Relaxed surfaces of CdIn4As4S (R3m)

Miller indices refer to the conventional cell with roughly a = 4.3 Å, c = 52.5 Å. A slab's termination, or an adsorbate's site, needn't be the most stable one. Unless it was free, the lattice is the bulk crystal's, which may come from another functional.

A (11-20) slab (20 As, 5 Cd, 20 In and 5 S atoms), relaxed in r2SCAN:
50
Lattice="7.439 0 0 2.4797 17.4998 0 0 0 22.9698" pbc="T T F"
As 2.382 4.214 6.899
As 7.355 7.761 6.903
As 4.874 11.283 6.906
As 2.393 14.803 6.906
S 5.063 0.96 7.304
In 2.201 6.747 7.626
In 7.164 10.283 7.628
In 4.673 13.803 7.642
In 4.678 3.335 7.686
Cd 9.755 17.224 7.761
In 1.381 3.479 9.25
In 6.332 7.046 9.249
In 3.833 10.546 9.236
In 8.791 14.074 9.231
Cd 3.801 0.047 9.349
As 3.825 7.878 9.324
As 8.778 11.409 9.33
As 6.294 14.939 9.336
S 1.356 0.966 9.414
As 6.345 4.388 9.356
Cd 0.076 0.015 11.485
S 5.061 0.976 11.485
In 5.067 3.5 11.485
As 2.557 4.326 11.485
In 2.577 7.003 11.485
As 7.514 7.873 11.485
In 7.525 10.544 11.485
As 5.01 11.37 11.485
In 5.036 14.048 11.485
As 2.522 14.897 11.485
Cd 3.801 0.047 13.621
S 1.356 0.966 13.556
As 6.345 4.388 13.614
As 3.825 7.878 13.646
As 8.778 11.409 13.64
As 6.294 14.939 13.634
In 1.381 3.479 13.72
In 6.332 7.046 13.721
In 3.833 10.546 13.734
In 8.791 14.074 13.739
Cd 9.755 17.224 15.208
In 4.678 3.335 15.284
In 2.201 6.747 15.344
In 7.164 10.283 15.342
In 4.673 13.803 15.328
S 5.063 0.96 15.666
As 2.382 4.214 16.07
As 7.355 7.761 16.067
As 4.874 11.283 16.064
As 2.393 14.803 16.064

A (0 1 -1 20) slab (20 As, 5 Cd, 20 In and 5 S atoms), relaxed in r2SCAN with the first 10 atoms held:
50
Lattice="4.2949 0 0 0 30.3499 0 0 0 23.0601" pbc="T T F"
In 2.147 15.052 11.49
As 0 16.562 11.479
In 2.147 21.136 11.509
As 0 22.656 11.513
In 2.147 27.23 11.543
As 0 28.749 11.546
In 2.147 2.972 11.575
As 0 4.491 11.577
Cd 2.147 9.031 11.56
S 0 10.564 11.581
As 0 22.882 6.917
As 0 4.697 6.998
As 0 10.754 6.964
As 0 28.943 6.959
S 0 16.531 7.325
In 2.147 21.598 7.595
In 2.147 3.401 7.706
In 2.147 9.461 7.716
In 2.147 27.661 7.662
Cd 2.147 15.361 7.883
Cd 0 11.893 9.303
In 0 18.098 9.316
As 2.147 19.599 9.297
In 0 24.157 9.278
In 0 30.236 9.307
As 2.147 1.417 9.408
In 0 5.963 9.352
As 2.147 7.513 9.442
As 2.147 25.677 9.378
S 2.147 13.478 9.52
As 2.147 13.477 13.606
As 2.147 19.541 13.632
Cd 0 5.947 13.749
S 2.147 7.529 13.677
In 0 11.943 13.71
As 2.147 25.653 13.687
As 2.147 1.487 13.763
In 0 18.016 13.757
In 0 24.131 13.779
In 0 30.307 13.78
In 2.147 9.357 15.299
Cd 2.147 3.531 15.395
In 2.147 15.422 15.351
In 2.147 21.509 15.368
In 2.147 27.66 15.386
S 0 4.742 15.951
As 0 10.637 16.021
As 0 16.705 16.077
As 0 22.78 16.089
As 0 28.929 16.089

A (11-23) slab (20 As, 5 Cd, 20 In and 5 S atoms), relaxed in r2SCAN with the first 18 atoms held:
50
Lattice="7.439 0 0 -1.2398 17.6311 0 0 0 24.7132" pbc="T T F"
In 6.199 6.09 10.59
As 3.719 6.963 10.698
In 3.719 9.605 11.022
As 1.24 10.477 11.129
In 1.24 13.118 11.453
As 6.199 13.988 11.56
Cd 6.199 16.573 11.877
S 3.719 17.467 11.987
In 4.959 2.331 12.293
As 2.48 3.187 12.398
In 2.48 5.828 12.722
As 0 6.702 12.829
In 0 9.344 13.153
As 4.959 10.215 13.26
In 4.959 12.857 13.584
As 2.48 13.727 13.691
Cd 2.48 16.312 14.008
S 0 17.205 14.118
As 5.927 14.409 7.026
S 4.867 0.353 7.796
As 2.27 3.636 7.815
In 0.791 14.238 7.918
Cd 5.782 16.75 8.19
As -0.214 7.069 8.319
In 4.579 2.713 8.473
As 4.765 10.529 8.72
In 2.101 6.053 8.884
In -0.372 9.481 9.315
In 5.162 13.046 9.293
As 2.702 14.257 9.53
Cd 2.475 16.883 9.814
S 1.242 0.084 9.891
In 1.315 2.629 10.081
As 6.252 3.45 10.285
In 1.285 2.073 14.531
As 6.251 3 14.488
As 3.735 6.552 14.934
In 6.214 5.636 14.961
In 0.765 12.484 15.273
As 1.252 9.907 15.435
In 3.839 9.237 15.5
Cd 5.865 15.794 15.578
In 4.581 1.786 16.049
As 5.889 13.267 16.059
S 3.681 16.999 16.15
In 2.146 5.188 16.48
As 2.296 2.579 16.925
In -0.495 8.612 17.01
As -0.154 6.018 17.345
As 4.87 9.835 17.762

A (10-11) slab (24 As, 6 Cd, 24 In and 6 S atoms), relaxed in r2SCAN with the first 24 atoms held:
60
Lattice="8.5898 0 0 -2.1475 17.5437 0 0 0 25.5106" pbc="T T F"
In 0 14.147 10.9
In 4.295 14.147 10.9
As 0 11.493 11.088
As 4.295 11.493 11.088
In 0 3.57 11.65
In 4.295 3.57 11.65
S 0 1.062 11.827
S 4.295 1.062 11.827
In 2.147 10.704 12.387
In 6.442 10.704 12.387
As 2.147 8.049 12.575
As 6.442 8.049 12.575
Cd 2.147 0.251 13.128
Cd 6.442 0.251 13.128
As 0 15.197 13.312
As 4.295 15.197 13.312
In 0 7.259 13.874
In 4.295 7.259 13.874
As 0 4.604 14.062
As 4.295 4.604 14.062
In 2.147 14.41 14.61
In 6.442 14.41 14.61
As 2.147 11.756 14.798
As 6.442 11.756 14.798
As 2.154 10.935 7.059
As 6.449 12.263 7.713
In 2.143 13.213 7.936
S 6.416 0.54 8.025
S 2.188 0.555 8.03
As -0.046 7.881 8.518
As 4.349 7.876 8.523
Cd 6.453 16.806 8.542
In 1.409 2.789 8.611
In 7.223 2.768 8.585
In -0.13 10.552 8.596
In 4.436 10.552 8.609
As 6.444 14.271 9.307
Cd 4.301 0.131 9.389
As 2.146 15.047 9.657
In 2.148 7.414 9.913
In 6.45 7.285 9.969
As 2.183 4.528 10.374
As 6.408 4.473 10.371
In 2.198 3.924 15.447
In 6.388 3.877 15.442
S 2.151 1.346 15.522
S 6.436 1.316 15.533
In 4.293 10.841 15.693
Cd 0.044 0.068 16.27
Cd 4.248 0.076 16.303
As 0.001 8.381 16.428
As 4.3 8.366 16.38
In 0.002 11.478 16.475
In 6.435 7.049 17.127
In 2.161 7.061 17.132
As 2.444 15.221 17.146
As 6.142 15.224 17.148
In -0.003 14.425 17.351
As 3.042 4.726 17.902
As 5.552 4.718 17.896
